Relaxed structures from a DFT study of Sn on Se's site in free-standing monolayer 1T-PtSe2

They can include metastable forms and reference structures, such as a clean host or a free molecule. Learned potentials proposed many of the starting structures, and made any amorphous part.

A slab (Pt25Se49Sn, charge +2), relaxed in r2SCAN+rVV10:
75
Lattice="18.4222 0 0 -9.2111 15.9541 0 0 0 19" pbc="T T F"
Se 1.867 1.05 7.782
Se 16.579 1.049 7.78
Se 0.012 4.263 7.781
Se 5.54 1.062 7.92
Se 12.903 1.062 7.919
Se 3.675 4.238 7.948
Se 14.765 4.239 7.944
Se -1.837 7.44 7.919
Se 1.858 7.44 7.922
Se -5.518 13.816 7.92
Se 5.539 13.816 7.921
Se 9.221 13.842 7.947
Se 9.221 1.061 7.963
Se 7.368 4.24 7.989
Se 11.074 4.239 7.988
Se 5.522 7.435 7.991
Se 9.22 7.44 7.995
Se 12.919 7.435 7.988
Se -3.677 10.629 7.963
Se 0.011 10.63 7.954
Se 3.697 10.629 7.966
Se 7.375 10.645 7.991
Se 11.066 10.645 7.989
Se -1.831 13.821 7.954
Se 1.853 13.821 7.954
Pt 0.013 0.133 9.145
Pt -1.715 3.117 9.138
Pt 1.733 3.114 9.146
Pt 3.679 0.004 9.203
Pt 14.766 0.004 9.202
Pt 0.011 6.356 9.202
Pt 5.494 3.183 9.271
Pt 9.221 3.181 9.305
Pt 12.948 3.184 9.269
Pt -3.652 6.339 9.269
Pt 3.671 6.339 9.273
Pt 7.371 6.372 9.31
Pt 11.071 6.372 9.308
Pt -5.513 9.569 9.304
Pt -1.831 9.558 9.271
Pt 1.852 9.558 9.273
Pt 5.532 9.569 9.307
Pt 9.221 9.576 9.31
Pt -7.379 12.796 9.271
Pt -3.681 12.762 9.271
Pt 0.01 12.757 9.279
Pt 3.702 12.763 9.273
Pt 7.399 12.796 9.272
Pt -1.84 15.952 9.271
Pt 1.861 15.952 9.271
Se 3.576 2.099 10.556
Se 7.345 2.127 10.599
Se 11.097 2.127 10.598
Se 14.869 2.101 10.552
Se -1.754 5.218 10.552
Se 1.773 5.219 10.556
Se 5.51 5.297 10.622
Se 9.221 5.314 10.633
Se 12.932 5.297 10.619
Se -3.662 8.471 10.598
Se 0.009 8.459 10.575
Se 3.682 8.471 10.601
Se 7.38 8.502 10.635
Se 11.062 8.502 10.632
Se -5.538 11.72 10.598
Se -1.84 11.689 10.598
Se 1.86 11.69 10.599
Se 5.558 11.721 10.601
Se 9.222 11.725 10.622
Se -3.711 14.906 10.575
Se 0.011 14.894 10.598
Se 3.733 14.908 10.574
Se -7.398 14.999 10.556
Se 7.42 15 10.555
Sn 0.005 2.121 11.22

A slab (Pt25Se49Sn, charge +2), relaxed in rev-vdW-DF2:
75
Lattice="18.5935 0 0 -9.2967 16.1024 0 0 0 19" pbc="T T F"
Se 1.87 1.067 7.781
Se 16.722 1.066 7.779
Se 0 4.308 7.779
Se 5.58 1.078 7.914
Se 13.012 1.078 7.913
Se 3.707 4.287 7.937
Se 14.888 4.286 7.937
Se -1.865 7.515 7.913
Se 1.865 7.515 7.913
Se 0 10.735 7.947
Se -5.581 13.951 7.914
Se -1.86 13.956 7.948
Se 1.859 13.955 7.947
Se 5.58 13.951 7.913
Se 9.297 13.969 7.937
Se 9.296 1.077 7.958
Se 7.43 4.286 7.983
Se 11.164 4.286 7.982
Se 5.567 7.512 7.982
Se 9.297 7.514 7.988
Se 13.027 7.512 7.982
Se -3.722 10.733 7.958
Se 3.722 10.733 7.958
Se 7.434 10.746 7.982
Se 11.16 10.746 7.983
Pt -0.001 0.135 9.143
Pt -1.741 3.152 9.143
Pt 1.743 3.154 9.142
Pt 3.702 0.01 9.199
Pt 14.891 0.009 9.198
Pt 0 6.422 9.198
Pt 7.429 0.004 9.267
Pt 11.164 0.004 9.267
Pt 5.535 3.22 9.265
Pt 9.297 3.216 9.302
Pt 13.059 3.219 9.264
Pt -3.696 6.404 9.264
Pt 3.697 6.405 9.264
Pt 7.43 6.437 9.304
Pt 11.164 6.437 9.305
Pt -5.574 9.664 9.302
Pt -1.858 9.653 9.267
Pt 1.858 9.653 9.267
Pt 5.574 9.664 9.302
Pt 9.297 9.67 9.305
Pt -7.458 12.919 9.265
Pt -3.726 12.887 9.267
Pt 0 12.882 9.274
Pt 3.726 12.887 9.266
Pt 7.458 12.919 9.264
Se 3.603 2.126 10.552
Se 14.99 2.125 10.551
Se 7.403 2.152 10.596
Se 11.191 2.152 10.595
Se -1.783 5.279 10.551
Se 1.783 5.28 10.551
Se 5.552 5.353 10.618
Se 9.297 5.369 10.631
Se 13.043 5.352 10.617
Se 0 8.546 10.571
Se -3.706 8.556 10.595
Se 3.706 8.556 10.595
Se 7.439 8.587 10.631
Se 11.155 8.587 10.631
Se -5.599 11.836 10.596
Se -1.867 11.804 10.594
Se 1.867 11.804 10.594
Se 5.599 11.836 10.595
Se 9.296 11.839 10.618
Se 0 15.038 10.594
Se 3.755 15.05 10.571
Se -7.477 15.14 10.553
Se -3.755 15.05 10.572
Se 7.475 15.139 10.552
Sn 0.003 2.146 11.221

A slab (Pt25Se49Sn, charge +1, net moment 1 μB), relaxed in rev-vdW-DF2:
75
Lattice="18.5935 0 0 -9.2967 16.1024 0 0 0 19" pbc="T T F"
Se -0.001 4.36 7.84
Se 1.807 1.072 7.938
Se 16.788 1.074 7.94
Se -1.875 7.545 7.929
Se 1.877 7.545 7.934
Se 9.296 13.812 7.876
Se 5.557 1.087 7.995
Se 9.299 1.086 8.025
Se 13.04 1.086 7.995
Se 3.731 4.303 7.973
Se 11.162 4.266 8.048
Se 14.86 4.306 7.966
Se 5.582 7.5 8.004
Se 9.294 7.477 8.015
Se 13.009 7.501 7.995
Se -3.729 10.747 7.971
Se 3.731 10.747 7.98
Se 7.431 10.704 7.979
Se 11.16 10.704 7.973
Se 0.003 10.763 7.965
Se -5.584 13.965 7.958
Se -1.861 13.978 7.985
Se 1.868 13.978 7.989
Se 5.587 13.965 7.964
Se 7.429 4.266 8.053
Pt -1.725 3.232 9.222
Pt 1.722 3.229 9.222
Pt -0.001 6.476 9.226
Pt 0.002 0.011 9.289
Pt 3.682 0.006 9.283
Pt 7.423 0.011 9.325
Pt 11.174 0.012 9.327
Pt 14.915 0.007 9.287
Pt 5.521 3.222 9.338
Pt 13.072 3.225 9.334
Pt -3.701 6.432 9.286
Pt 3.699 6.43 9.295
Pt 7.428 6.425 9.35
Pt 11.164 6.426 9.345
Pt 9.297 9.643 9.308
Pt -5.574 9.656 9.309
Pt -1.86 9.68 9.282
Pt 1.862 9.679 9.287
Pt 5.574 9.656 9.319
Pt -3.728 12.895 9.295
Pt 0.002 12.901 9.305
Pt 3.732 12.896 9.303
Pt 7.452 12.87 9.276
Pt 11.144 12.87 9.271
Pt 9.297 3.211 9.377
Se 3.576 2.144 10.621
Se 15.014 2.15 10.62
Se -1.795 5.361 10.582
Se 1.79 5.356 10.585
Se -3.699 8.58 10.616
Se -0.001 8.596 10.595
Se 3.699 8.579 10.624
Se 11.161 8.586 10.646
Se -5.587 11.817 10.618
Se -1.865 11.82 10.618
Se 1.866 11.82 10.623
Se 5.591 11.818 10.626
Se 9.3 11.799 10.615
Se -7.456 15.022 10.61
Se -3.753 15.041 10.624
Se 0.002 15.043 10.641
Se 3.757 15.044 10.628
Se 7.461 15.024 10.613
Se 7.396 2.148 10.672
Se 11.199 2.151 10.67
Se 5.537 5.37 10.666
Se 9.298 5.371 10.69
Se 13.055 5.373 10.659
Se 7.436 8.585 10.651
Sn -0.006 2.034 11.16

A slab (Pt25Se49Sn), relaxed in r2SCAN+rVV10:
75
Lattice="18.4222 0 0 -9.2111 15.9541 0 0 0 19" pbc="T T F"
Se 3.797 4.32 8.109
Se 7.382 4.251 8.137
Se 11.04 4.252 8.136
Se 14.625 4.319 8.109
Se 9.211 7.446 8.112
Se 5.53 7.459 8.137
Se 12.892 7.459 8.137
Se 7.359 10.627 8.137
Se 11.063 10.627 8.137
Se 9.211 13.699 8.111
Se 5.513 1.053 8.208
Se 9.211 1.055 8.173
Se 12.909 1.053 8.208
Se -1.827 7.439 8.208
Se 1.826 7.439 8.208
Se -3.677 10.641 8.173
Se 0 10.638 8.185
Se 3.677 10.641 8.173
Se -5.524 13.844 8.209
Se -1.841 13.826 8.185
Se 1.841 13.826 8.185
Se 5.524 13.844 8.209
Se 1.815 1.079 8.361
Se 16.608 1.079 8.361
Se 0 4.222 8.36
Pt 7.377 6.387 9.449
Pt 11.045 6.387 9.449
Pt 9.211 9.563 9.449
Pt 5.563 3.2 9.495
Pt 9.211 3.193 9.476
Pt 12.859 3.2 9.495
Pt 3.711 6.408 9.495
Pt 14.711 6.408 9.496
Pt -1.842 9.578 9.512
Pt 1.842 9.578 9.512
Pt 5.528 9.572 9.477
Pt 12.894 9.572 9.477
Pt 7.359 12.728 9.496
Pt 11.063 12.728 9.497
Pt -3.679 12.76 9.512
Pt 0 12.763 9.511
Pt 3.679 12.761 9.512
Pt -1.837 15.951 9.512
Pt 1.837 15.951 9.512
Pt 1.953 3.254 9.64
Pt 16.469 3.254 9.639
Pt 0 6.399 9.582
Pt 9.211 15.827 9.642
Pt -5.511 15.945 9.584
Pt 5.512 15.945 9.583
Sn -0.001 2.129 10.842
Se 7.386 2.13 10.829
Se 11.036 2.13 10.828
Se 5.56 5.337 10.801
Se 9.211 5.327 10.782
Se 12.862 5.337 10.801
Se -3.695 8.522 10.829
Se 3.695 8.523 10.829
Se 7.377 8.505 10.782
Se 11.045 8.505 10.782
Se -5.52 11.684 10.829
Se -1.841 11.7 10.835
Se 1.841 11.7 10.835
Se 5.52 11.684 10.829
Se 9.211 11.662 10.802
Se 0 14.889 10.835
Se 3.785 2.147 10.89
Se 14.638 2.147 10.889
Se -1.909 5.394 10.889
Se 1.909 5.394 10.889
Se 0 8.543 10.857
Se -7.335 14.794 10.891
Se 7.336 14.794 10.891
Se -3.654 14.873 10.858
Se 3.655 14.873 10.857

A slab (Pt25Se49Sn, net moment 2 μB), relaxed in rev-vdW-DF2:
75
Lattice="18.5935 0 0 -9.2967 16.1024 0 0 0 19" pbc="T T F"
Se 3.838 4.363 7.903
Se 14.756 4.363 7.903
Se 9.297 13.818 7.906
Se 1.837 1.086 7.985
Se 5.576 1.078 7.982
Se 9.297 1.082 7.998
Se 13.018 1.078 7.981
Se 16.757 1.086 7.986
Se 0 4.267 7.985
Se 7.453 4.296 8.006
Se 11.141 4.296 8.006
Se -1.862 7.51 7.981
Se 1.862 7.51 7.981
Se 5.587 7.527 8.006
Se 9.297 7.515 8.01
Se 13.006 7.528 8.006
Se -3.726 10.731 7.999
Se 0 10.733 7.983
Se 3.727 10.731 7.999
Se 7.431 10.721 8.008
Se 11.162 10.721 8.008
Se -5.583 13.955 7.983
Se -1.861 13.956 7.984
Se 1.861 13.956 7.984
Se 5.584 13.955 7.983
Pt 0 0.035 9.304
Pt 3.711 0.004 9.299
Pt 7.434 0.001 9.311
Pt 11.16 0.001 9.311
Pt 14.882 0.004 9.299
Pt -1.83 3.203 9.303
Pt 1.83 3.203 9.302
Pt 5.572 3.227 9.306
Pt 9.297 3.218 9.339
Pt 13.022 3.227 9.306
Pt 0 6.432 9.298
Pt 3.721 6.432 9.306
Pt 7.438 6.441 9.332
Pt 11.156 6.441 9.332
Pt 14.873 6.432 9.306
Pt -5.576 9.663 9.341
Pt -1.858 9.657 9.311
Pt 1.858 9.657 9.311
Pt 5.576 9.663 9.341
Pt 9.297 9.661 9.333
Pt -3.722 12.885 9.312
Pt 0 12.882 9.309
Pt 3.722 12.885 9.312
Pt 7.446 12.885 9.309
Pt 11.147 12.885 9.309
Se 3.694 2.149 10.623
Se 14.899 2.148 10.623
Se -1.848 5.346 10.623
Se 1.848 5.346 10.623
Se 5.571 5.364 10.645
Se 13.022 5.364 10.645
Se 0 8.58 10.63
Se -1.859 11.808 10.634
Se 1.859 11.808 10.634
Se 9.297 11.816 10.648
Se -3.725 15.033 10.631
Se 0 15.029 10.634
Se 3.725 15.033 10.631
Se -7.45 15.05 10.625
Se 7.451 15.05 10.624
Se 7.422 2.139 10.652
Se 11.172 2.139 10.652
Se 9.297 5.367 10.663
Se -3.703 8.578 10.653
Se 3.703 8.578 10.652
Se 7.437 8.588 10.664
Se 11.156 8.588 10.664
Se -5.578 11.826 10.654
Se 5.578 11.826 10.654
Sn 0 2.148 11.097

A slab (Pt25Se49Sn, charge -1, net moment 1 μB), relaxed in rev-vdW-DF2:
75
Lattice="18.5935 0 0 -9.2967 16.1024 0 0 0 19" pbc="T T F"
Se 3.878 4.387 8.015
Se 14.715 4.387 8.016
Se 9.296 13.771 8.014
Se 5.568 1.073 8.138
Se 9.297 1.077 8.119
Se 13.026 1.073 8.14
Se 7.456 4.295 8.104
Se 11.138 4.295 8.105
Se -1.853 7.506 8.141
Se 1.853 7.506 8.141
Se 5.588 7.53 8.104
Se 9.297 7.514 8.092
Se 13.005 7.53 8.105
Se -3.722 10.733 8.119
Se 0 10.733 8.114
Se 3.722 10.733 8.12
Se 7.429 10.718 8.104
Se 11.164 10.718 8.104
Se -5.583 13.965 8.138
Se -1.86 13.956 8.112
Se 1.861 13.956 8.113
Se 5.583 13.965 8.14
Se 1.819 1.097 8.266
Se 16.775 1.098 8.268
Se 0 4.247 8.269
Pt 7.439 -0.002 9.445
Pt 11.155 -0.002 9.446
Pt 5.604 3.228 9.441
Pt 9.297 3.222 9.442
Pt 12.989 3.228 9.443
Pt 7.444 6.444 9.423
Pt 11.15 6.444 9.423
Pt 3.739 6.459 9.443
Pt 14.855 6.46 9.443
Pt -5.579 9.661 9.442
Pt -1.859 9.664 9.447
Pt 1.859 9.664 9.447
Pt 5.579 9.661 9.443
Pt 9.297 9.654 9.423
Pt -3.716 12.881 9.445
Pt 0 12.882 9.438
Pt 3.717 12.882 9.447
Pt 7.431 12.855 9.442
Pt 11.162 12.855 9.441
Pt 1.923 3.257 9.543
Pt 16.67 3.258 9.545
Pt 0 6.446 9.497
Pt 9.297 16.029 9.542
Pt -5.574 16.1 9.494
Pt 5.574 16.1 9.496
Se 7.444 2.136 10.784
Se 11.149 2.136 10.785
Se 3.781 2.164 10.8
Se 14.813 2.165 10.803
Se -1.906 5.413 10.803
Se 1.906 5.412 10.802
Se 5.595 5.377 10.756
Se 9.297 5.37 10.757
Se 12.998 5.378 10.757
Se -3.713 8.599 10.785
Se 0 8.613 10.785
Se 3.713 8.599 10.786
Se 7.44 8.586 10.757
Se 11.154 8.587 10.757
Se -5.566 11.808 10.784
Se -1.856 11.811 10.767
Se 1.855 11.811 10.767
Se 5.566 11.808 10.785
Se 9.297 11.788 10.756
Se -7.421 14.966 10.8
Se -3.697 15.017 10.783
Se 0 15.025 10.766
Se 3.697 15.017 10.784
Se 7.423 14.967 10.802
Sn 0 2.147 10.986

A slab (Pt25Se49Sn, charge -2), relaxed in rev-vdW-DF2:
75
Lattice="18.5935 0 0 -9.2967 16.1024 0 0 0 19" pbc="T T F"
Se 3.949 4.427 7.928
Se 14.641 4.429 7.924
Se 9.296 13.691 7.93
Se 5.575 1.082 8.094
Se 9.297 1.089 8.096
Se 13.019 1.082 8.093
Se 7.462 4.297 8.097
Se 11.132 4.297 8.097
Se -1.865 7.507 8.092
Se 1.865 7.508 8.093
Se 5.593 7.534 8.097
Se 9.296 7.515 8.094
Se 13 7.534 8.096
Se -3.732 10.727 8.095
Se 0 10.732 8.069
Se 3.732 10.727 8.096
Se 7.428 10.712 8.097
Se 11.165 10.712 8.097
Se -5.587 13.954 8.093
Se -1.862 13.957 8.069
Se 1.863 13.957 8.069
Se 5.587 13.953 8.094
Se 1.817 1.098 8.168
Se 16.777 1.097 8.167
Se 0 4.244 8.167
Pt 3.713 0.003 9.424
Pt 7.436 -0.001 9.407
Pt 11.158 -0.001 9.407
Pt 14.881 0.003 9.424
Pt 5.597 3.228 9.409
Pt 9.297 3.221 9.437
Pt 12.997 3.228 9.408
Pt 0 6.434 9.422
Pt 7.441 6.443 9.419
Pt 11.152 6.443 9.418
Pt 3.735 6.453 9.408
Pt 14.859 6.453 9.407
Pt -5.578 9.661 9.436
Pt -1.858 9.66 9.406
Pt 1.858 9.66 9.407
Pt 5.578 9.661 9.437
Pt 9.297 9.657 9.419
Pt -3.719 12.884 9.407
Pt 0 12.882 9.395
Pt 3.719 12.884 9.408
Pt 7.435 12.862 9.409
Pt 11.159 12.862 9.409
Pt 1.878 3.231 9.451
Pt 16.716 3.231 9.45
Pt 9.297 16.08 9.451
Se 3.735 2.166 10.724
Se 14.859 2.167 10.723
Se -1.884 5.371 10.722
Se 1.884 5.372 10.723
Se 5.58 5.369 10.732
Se 13.014 5.369 10.73
Se 0 8.599 10.734
Se -1.853 11.812 10.725
Se 1.852 11.812 10.726
Se 9.297 11.806 10.732
Se -7.445 15.005 10.724
Se -3.709 15.023 10.735
Se 0 15.021 10.726
Se 3.709 15.023 10.735
Se 7.445 15.005 10.724
Se 7.429 2.121 10.77
Se 11.165 2.122 10.769
Se 9.297 5.366 10.753
Se -3.693 8.594 10.768
Se 3.692 8.594 10.769
Se 7.436 8.589 10.753
Se 11.158 8.589 10.753
Se -5.56 11.829 10.769
Se 5.56 11.828 10.769
Sn 0.001 2.145 11.076
